Relaxed surfaces of V2ZnBe3 (P63/mmc)

Miller indices refer to the conventional cell with roughly a = 4.5 Å, c = 7.2 Å. A slab's termination, or an adsorbate's site, needn't be the most stable one. Unless it was free, the lattice is the bulk crystal's, which may come from another functional.

A (20-21) slab (72 Be, 48 V and 24 Zn atoms), relaxed in PBEsol:
144
Lattice="8.9427 0 0 2.2357 14.8444 0 0 0 25.7747" pbc="T T F"
Zn 8.943 3.275 7.269
V 2.228 0.21 7.917
V 6.715 0.213 7.916
Zn 4.47 6.882 8.083
Zn 8.944 6.886 8.063
Be 8.944 1.213 8.156
Be 4.471 1.332 8.16
Be 3.289 8.835 8.18
Be 5.65 8.833 8.18
Be 7.764 8.834 8.18
Be 10.124 8.836 8.181
V 2.236 11.455 8.171
V 6.707 11.476 8.179
Be 4.47 12.645 8.292
Be 8.945 12.647 8.29
Be 1.146 4.911 8.449
Be 7.797 4.91 8.449
V 2.279 2.471 8.465
V 6.664 2.469 8.463
Be 3.36 4.848 8.466
Be 5.583 4.848 8.465
V 2.236 13.657 8.886
V 6.707 13.656 8.864
Zn 4.472 10.501 9.043
Zn 8.942 10.502 9.044
V 2.236 7.023 9.49
V 6.707 7.027 9.487
V 4.47 3.18 9.874
V 8.944 3.187 9.899
Be 1.048 0.879 9.952
Be 3.429 0.873 9.951
Be 5.513 0.873 9.951
Be 7.895 0.879 9.951
Be 4.471 8.329 9.956
Be 8.943 8.325 9.954
Be 2.228 4.493 10.14
Be 6.715 4.493 10.14
V 2.234 9.613 10.211
V 6.709 9.612 10.21
Zn 4.473 13.842 10.205
Zn 8.942 13.842 10.203
Be 3.29 11.935 10.347
Be 5.654 11.939 10.349
Be 7.759 11.939 10.349
Be 10.126 11.935 10.347
V 4.472 5.755 10.44
V 8.942 5.741 10.45
Zn 2.238 2.428 11.048
Zn 6.705 2.427 11.047
V 2.236 13.973 11.538
V 6.707 13.975 11.539
Be 3.413 7.835 11.702
Be 5.529 7.835 11.702
Be 7.886 7.833 11.702
Be 10 7.833 11.702
V 4.472 10.209 11.769
V 8.942 10.209 11.769
Zn 2.238 5.923 11.877
Zn 6.705 5.923 11.876
Be 2.235 0.363 11.96
Be 6.708 0.361 11.958
V 4.472 1.614 12.143
V 8.942 1.619 12.144
Be 1.046 4.018 12.09
Be 3.425 4.018 12.088
Be 5.518 4.018 12.087
Be 7.897 4.018 12.089
Be 2.236 11.453 12.099
Be 6.707 11.452 12.1
V 4.471 12.661 12.51
V 8.943 12.662 12.51
Zn 2.234 9.366 12.888
Zn 6.709 9.366 12.887
V 4.471 6.07 13.265
V 8.943 6.07 13.265
V 2.235 2.273 13.631
V 6.708 2.267 13.631
Be 2.236 7.279 13.675
Be 6.707 7.279 13.675
Be 3.425 14.713 13.688
Be 5.518 14.713 13.687
Be 7.897 14.713 13.685
Be 9.989 14.713 13.686
Be 4.472 3.524 13.815
Be 8.942 3.526 13.817
Zn 2.238 12.808 13.898
Zn 6.705 12.808 13.898
V 4.471 8.522 14.006
V 8.943 8.522 14.006
Be 3.413 10.896 14.073
Be 5.53 10.896 14.073
Be 7.886 10.899 14.073
Be 9.999 10.899 14.073
V 2.235 4.756 14.236
V 6.707 4.758 14.237
Zn 4.469 1.459 14.727
Zn 8.945 1.46 14.728
V 4.471 12.977 15.334
V 8.943 12.991 15.325
Be 1.184 6.792 15.426
Be 3.289 6.792 15.425
Be 5.653 6.796 15.427
Be 7.76 6.796 15.428
Zn 4.47 4.889 15.57
Zn 8.944 4.89 15.571
V 2.234 9.119 15.564
V 6.709 9.118 15.564
Be 2.228 14.238 15.635
Be 6.715 14.238 15.635
Be 1.194 3.013 15.824
Be 3.278 3.013 15.824
Be 5.659 3.008 15.823
Be 7.755 3.008 15.824
Be 4.472 10.402 15.819
Be 8.942 10.406 15.821
V 2.237 0.706 15.901
V 6.706 0.7 15.876
V 2.236 11.705 16.287
V 6.707 11.708 16.285
Zn 4.471 8.23 16.731
Zn 8.943 8.229 16.731
V 2.236 5.075 16.911
V 6.707 5.074 16.889
V 4.428 1.416 17.31
V 8.985 1.417 17.312
Be 7.797 13.821 17.325
Be 10.089 13.821 17.326
Be 3.36 13.884 17.31
Be 5.583 13.884 17.309
Be 4.473 6.086 17.483
Be 8.941 6.085 17.484
Be 2.236 2.555 17.615
Be 6.706 2.674 17.619
V 2.236 7.255 17.596
V 6.707 7.277 17.604
Be 3.292 9.898 17.595
Be 5.653 9.896 17.594
Be 7.761 9.895 17.594
Be 10.121 9.897 17.594
Zn 4.472 11.849 17.691
Zn 8.941 11.845 17.712
V 4.479 3.677 17.858
V 8.935 3.674 17.859
Zn 6.707 0.612 18.506

A (20-23) slab (84 Be, 56 V and 28 Zn atoms), relaxed in PBEsol:
168
Lattice="8.9427 0 0 2.2357 18.4477 0 0 0 25.2127" pbc="T T F"
Zn 8.942 2.988 7.192
Be 8.941 0.781 7.391
Be 8.942 5.249 7.565
Be 3.35 14.109 7.616
Be 5.591 14.113 7.619
Be 7.815 14.115 7.63
Be 10.071 14.11 7.628
Zn 4.472 16.067 7.924
Zn 8.942 16.065 7.923
V 2.214 1.673 8.127
V 6.723 1.671 8.128
V 8.945 7.579 8.149
V 4.472 7.915 8.265
V 4.469 12.006 8.26
V 8.944 11.955 8.282
V 2.182 6.07 8.448
V 6.76 6.069 8.447
Zn 2.24 10.649 8.717
Zn 6.703 10.65 8.712
Be 3.319 17.899 8.678
Be 5.646 17.91 8.691
Be 7.768 17.906 8.692
Be 10.095 17.896 8.679
Be 2.194 8.47 8.874
Be 6.749 8.47 8.872
Be 2.236 12.927 8.893
Be 6.706 12.931 8.891
Be 1.2 3.796 9.012
Be 7.742 3.795 9.012
Be 3.355 3.719 9.058
Be 5.587 3.719 9.058
V 2.235 15.565 9.32
V 6.708 15.585 9.324
Zn 4.471 5.598 9.513
V 4.473 1.604 9.595
V 8.942 1.595 9.554
V 4.471 9.487 9.611
Zn 8.942 5.557 9.727
V 8.943 9.552 9.667
V 4.467 13.911 9.714
V 8.947 13.919 9.707
Be 4.462 16.548 10.169
Be 8.952 16.547 10.168
Zn 2.233 0.375 10.344
Zn 6.71 0.374 10.345
Be 1.17 7.385 10.315
Be 3.268 7.375 10.313
Be 5.675 7.375 10.312
Be 7.773 7.384 10.314
Be 2.222 2.63 10.404
Be 6.72 2.629 10.405
Be 3.407 11.7 10.475
Be 5.535 11.7 10.472
Be 7.884 11.701 10.484
Be 10.002 11.701 10.486
V 2.245 5.167 10.905
V 6.697 5.167 10.905
V 2.237 17.556 10.94
V 6.706 17.561 10.935
Zn 2.232 13.557 11.069
Zn 6.711 13.555 11.068
V 4.471 3.563 11.314
V 8.943 3.554 11.323
V 2.211 9.539 11.269
V 6.732 9.538 11.267
Be 3.42 15.393 11.602
Be 5.517 15.39 11.588
Be 7.899 15.393 11.59
Be 9.993 15.396 11.604
Be 4.471 6.082 11.827
Be 8.943 6.106 11.89
Be 1.045 1.318 11.988
Be 3.422 1.323 11.977
Be 5.521 1.323 11.977
Be 7.899 1.318 11.988
Zn 4.471 8.34 11.953
Zn 8.943 8.347 11.978
Be 4.469 10.602 11.954
Be 8.944 10.609 11.953
V 4.469 13.132 12.422
V 8.946 13.14 12.431
Zn 2.236 3.128 12.606
Zn 6.707 3.128 12.606
V 2.239 7.154 12.619
V 6.704 7.153 12.617
V 4.468 17.549 12.594
V 8.946 17.55 12.595
V 2.238 11.571 12.79
V 6.704 11.563 12.782
Be 1.05 4.932 13.236
Be 3.427 4.937 13.225
Be 5.515 4.938 13.225
Be 7.893 4.932 13.236
Zn 6.707 16.355 13.235
Be 4.471 0.149 13.323
Be 2.238 14.101 13.259
Be 6.706 14.093 13.26
Zn 2.236 16.363 13.26
Be 8.943 0.173 13.386
Be 1.19 9.313 13.625
Be 3.287 9.309 13.61
Be 5.656 9.307 13.609
Be 7.751 9.31 13.622
V 4.471 2.701 13.89
V 8.943 2.692 13.899
V 4.496 15.164 13.943
V 8.918 15.165 13.945
Zn 4.475 11.146 14.144
Zn 8.939 11.148 14.145
V 2.226 1.088 14.308
V 6.717 1.088 14.308
V 4.47 7.147 14.272
V 8.943 7.142 14.277
Be 3.3 13.003 14.738
Be 5.648 13.002 14.727
Be 7.766 13.002 14.729
Be 10.115 13.003 14.74
Be 2.249 3.625 14.808
Be 6.694 3.626 14.808
Zn 2.239 5.88 14.868
Zn 6.704 5.881 14.868
Be 3.439 17.328 14.9
Be 5.537 17.318 14.898
Be 7.877 17.318 14.899
Be 9.975 17.328 14.901
Be 2.245 8.155 15.044
Be 6.698 8.156 15.045
Zn 4.472 0.698 15.486
V 2.24 10.792 15.499
V 6.702 10.784 15.506
V 6.706 15.151 15.546
V 8.941 4.651 15.618
V 2.236 15.216 15.602
Zn 8.943 0.657 15.699
V 4.472 4.66 15.659
V 4.472 9.138 15.893
V 8.942 9.118 15.889
Be 1.116 2.536 16.155
Be 3.272 2.46 16.201
Be 5.672 2.46 16.201
Be 7.827 2.536 16.155
Be 4.471 11.776 16.32
Be 8.944 11.772 16.322
Be 4.513 16.232 16.339
Be 8.9 16.233 16.341
Be 1.061 6.793 16.522
Be 3.388 6.804 16.534
Be 5.555 6.807 16.534
Be 7.882 6.797 16.52
Zn 4.467 14.054 16.496
Zn 8.947 14.053 16.5
V 2.29 0.186 16.765
V 6.654 0.186 16.765
V 6.705 12.748 16.931
V 2.236 16.788 16.947
V 2.238 12.697 16.953
V 2.257 4.583 17.086
V 6.691 4.584 17.085
V 6.705 17.124 17.064
Zn 2.235 8.636 17.288
Zn 6.707 8.638 17.29
Be 4.472 1.006 17.648
Be 3.357 10.594 17.597
Be 5.579 10.593 17.584
Be 7.835 10.588 17.582
Be 10.059 10.59 17.594
Be 4.473 5.474 17.821
Zn 4.472 3.267 18.021

A (11-23) slab (84 Be, 56 V and 28 Zn atoms), relaxed in PBEsol:
168
Lattice="10.5508 0 0 4.866 14.4084 0 0 0 25.9853" pbc="T T F"
Zn 2.365 0.907 7.215
Be 4.177 2.403 7.737
Be 11.894 9.577 7.788
Be 5.454 11.878 7.841
V 6.395 1.208 7.926
V 1.936 3.47 7.864
Be 8.276 4.663 7.859
Be 2.684 5.998 7.9
V 3.555 8.4 7.937
V 9.659 10.685 7.872
Be 10.411 13.168 7.899
Zn 12.629 13.177 7.945
Zn 4.904 5.956 7.955
V 6.209 3.682 8.527
Be 7.098 6.204 8.492
Be 11.83 7.463 8.541
V 13.919 10.88 8.517
Be 14.836 13.442 8.457
Be 4.16 0.234 8.557
V 10.803 1.524 8.634
Be 8.385 2.628 8.578
Be 5.545 9.831 8.567
V 7.907 8.703 8.695
Zn 10.146 4.024 8.79
Zn 7.32 11.214 8.786
Be 8.439 0.623 9.286
V 3.489 4.167 9.322
Be 11.823 5.457 9.3
V 9.494 6.593 9.26
Be 5.586 7.814 9.3
Be 10.334 8.938 9.33
V 11.207 11.37 9.307
Be 8.994 12.646 9.313
V 6.663 13.767 9.264
Be 2.634 1.758 9.409
Zn 4.839 1.942 9.819
Zn 12.552 9.14 9.839
V 3.322 6.908 9.993
V 11.032 14.116 9.987
Be 7.11 2.036 10.113
Be 4.275 9.243 10.114
Be 13.275 12.843 10.148
Be 1.282 3.213 10.162
V 7.875 4.507 10.198
Be 5.561 5.63 10.162
Be 9.008 10.409 10.153
V 5.037 11.72 10.178
Zn 14.991 14.249 10.533
Zn 7.28 7.032 10.553
V 9.54 2.368 10.848
V 6.718 9.558 10.834
Be 1.29 1.248 10.912
Be 9.007 8.451 10.9
V 3.551 0.018 10.999
Be 5.582 3.685 10.996
Be 10.334 4.832 10.968
V 11.242 7.222 10.99
Be 13.302 10.895 10.984
Be 7.505 12.034 10.965
Zn 2.014 4.973 11.367
Zn 9.737 12.173 11.369
V 3.301 2.709 11.748
Be 4.234 5.112 11.717
V 11.013 9.911 11.745
Be 11.953 12.323 11.703
V 7.898 0.342 11.824
Be 9.017 6.251 11.76
V 5.049 7.541 11.832
Be 6.176 13.457 11.753
Be 5.583 1.466 11.859
Be 13.303 8.668 11.864
Zn 7.311 2.873 12.189
Zn 4.479 10.081 12.178
Be 9.024 4.29 12.522
V 6.683 5.407 12.519
Be 6.193 11.493 12.517
V 14.396 12.613 12.504
Be 10.355 0.661 12.619
Be 2.721 6.714 12.591
Be 7.513 7.864 12.628
V 8.453 10.27 12.649
Be 10.437 13.922 12.588
V 11.284 3.07 12.656
Zn 2.024 0.798 12.993
Zn 9.732 8.003 12.993
V 11.011 5.735 13.337
V 8.18 12.935 13.33
Be 4.243 0.935 13.366
Be 9.027 2.083 13.397
Be 11.951 8.141 13.357
Be 6.192 9.291 13.395
V 5.068 3.393 13.481
Be 2.72 4.512 13.468
V 12.781 10.598 13.466
Be 10.44 11.715 13.463
Zn 4.434 5.924 13.808
Zn 12.153 13.132 13.797
Be 9.015 0.131 14.126
Be 6.161 7.337 14.121
V 6.7 1.255 14.161
Be 2.738 2.548 14.232
V 8.451 6.094 14.241
V 3.864 8.464 14.154
Be 10.447 9.754 14.225
V 5.613 13.296 14.237
Be 7.511 3.682 14.282
Be 4.679 10.893 14.269
Zn 9.727 3.833 14.616
Zn 6.899 11.032 14.618
V 11.047 1.579 14.987
Be 1.409 3.971 15.02
Be 6.162 5.11 15.001
V 8.223 8.783 14.996
Be 9.13 11.173 15.017
Be 13.882 12.32 14.99
Be 2.757 0.349 15.073
Be 10.457 7.554 15.085
V 9.924 13.637 15.137
V 2.195 6.448 15.151
Zn 12.185 8.973 15.433
Zn 4.474 1.756 15.452
Be 6.189 3.163 15.837
V 3.876 4.285 15.808
Be 10.456 5.597 15.832
Be 13.903 10.375 15.823
V 11.589 11.498 15.787
Be 7.632 12.792 15.823
Be 4.639 6.762 15.872
Be 12.354 13.969 15.873
V 8.432 1.889 15.999
V 5.592 9.097 15.992
Zn 6.912 6.865 16.146
Zn 14.625 14.063 16.167
Be 6.28 14.247 16.576
Be 6.159 0.974 16.7
V 2.25 2.238 16.721
Be 10.47 3.36 16.672
V 8.258 4.635 16.679
Be 9.13 7.067 16.656
Be 3.327 8.191 16.686
V 9.97 9.413 16.725
Be 7.642 10.548 16.685
V 5.424 11.838 16.663
Zn 12.144 4.791 17.2
Zn 9.318 11.981 17.196
V 11.557 7.302 17.291
V 3.795 0.073 17.351
Be 10.439 1.363 17.428
Be 3.369 6.174 17.418
Be 7.634 8.542 17.444
Be 11.079 13.378 17.408
Be 4.628 2.563 17.528
V 5.545 5.125 17.468
Be 12.366 9.801 17.493
V 13.255 12.323 17.459
Zn 6.836 2.828 18.04
V 5.358 7.605 18.048
Zn 4.01 10.049 18.03
V 8.203 0.389 18.059
Be 9.054 2.837 18.087
Be 3.459 4.128 18.144
V 9.805 5.32 18.113
Be 6.229 10.007 18.085
Be 11.189 11.343 18.126
V 6.977 12.535 18.121
Be 7.57 6.429 18.197
Be 4.736 13.602 18.249
Zn 1.683 0.69 18.77
